Relaxed surfaces of InMg (P4/mmm)

Miller indices refer to the conventional cell with roughly a = 3.2 Å, c = 4.4 Å. A slab's termination, or an adsorbate's site, needn't be the most stable one. Unless it was free, the lattice is the bulk crystal's, which may come from another functional.

A (101) slab (6 In and 6 Mg atoms), relaxed in r2SCAN+rVV10:
12
Lattice="3.2026 0 0 0 5.4148 0 0 0 27.2519" pbc="T T F"
In 0 0.028 7.121
Mg 1.601 2.732 7.153
Mg 1.601 0.848 9.772
In 0 3.575 9.756
Mg 1.601 4.315 12.331
In 0 1.614 12.367
Mg 1.601 2.459 14.921
In 0 5.159 14.885
Mg 1.601 0.51 17.48
In 0 3.199 17.496
In 0 1.331 20.131
Mg 1.601 4.042 20.099

A (110) slab (7 In and 7 Mg atoms), relaxed in r2SCAN+rVV10:
14
Lattice="4.3661 0 0 0 4.5291 0 0 0 27.9274" pbc="T T F"
In 0 0 7.067
Mg 2.183 2.265 7.104
Mg 2.183 0 9.386
In 0 2.265 9.383
In 0 0 11.686
Mg 2.183 2.265 11.673
Mg 2.183 0 13.964
In 0 2.265 13.964
In 0 0 16.241
Mg 2.183 2.265 16.255
Mg 2.183 0 18.542
In 0 2.265 18.545
Mg 2.183 2.265 20.823
In 0 0 20.861

A (112) slab (20 In and 20 Mg atoms), relaxed in r2SCAN+rVV10:
40
Lattice="6.291 0 0 0 9.0583 0 0 0 30.0569" pbc="T T F"
In 3.155 0 7.247
Mg 0.003 0 7.294
In 1.508 2.223 8.705
In 1.508 6.835 8.705
Mg 4.637 2.232 8.777
Mg 4.637 6.826 8.777
In 6.082 4.529 10.135
Mg 2.921 4.529 10.168
Mg 2.991 0 10.414
In 6.169 0 10.407
Mg 1.304 2.309 11.863
In 4.457 2.304 11.9
Mg 1.304 6.749 11.863
In 4.457 6.754 11.9
In 2.813 4.529 13.422
Mg 5.964 4.529 13.446
In 2.802 0 13.509
Mg 5.954 0 13.451
In 1.169 2.256 15.028
Mg 4.315 2.28 15.028
In 1.169 6.802 15.028
Mg 4.315 6.779 15.028
In 5.828 0 16.548
Mg 2.676 0 16.606
Mg 2.666 4.529 16.611
In 5.817 4.529 16.635
Mg 1.034 2.309 18.194
In 4.173 2.304 18.157
Mg 1.034 6.749 18.194
In 4.173 6.754 18.157
In 2.461 0 19.649
Mg 5.639 0 19.643
In 2.548 4.529 19.921
Mg 5.709 4.529 19.889
Mg 3.993 2.232 21.28
Mg 3.993 6.826 21.28
In 0.83 2.223 21.352
In 0.83 6.835 21.352
Mg 2.336 0 22.762
In 5.475 0 22.81

A (100) slab (10 In and 10 Mg atoms), relaxed in r2SCAN+rVV10:
20
Lattice="3.2026 0 0 0 8.7323 0 0 0 30.3529" pbc="T T F"
In 0 0 7.305
Mg 1.601 2.154 8.779
Mg 1.601 6.579 8.779
In 0 4.366 10.193
In 0 0 10.494
Mg 1.601 2.207 11.982
Mg 1.601 6.525 11.982
In 0 4.366 13.487
In 0 0 13.664
Mg 1.601 2.183 15.176
Mg 1.601 6.549 15.176
In 0 4.366 16.688
In 0 0 16.866
Mg 1.601 2.159 18.371
Mg 1.601 6.574 18.371
In 0 4.366 19.859
In 0 0 20.16
Mg 1.601 2.212 21.574
Mg 1.601 6.52 21.574
In 0 4.366 23.048
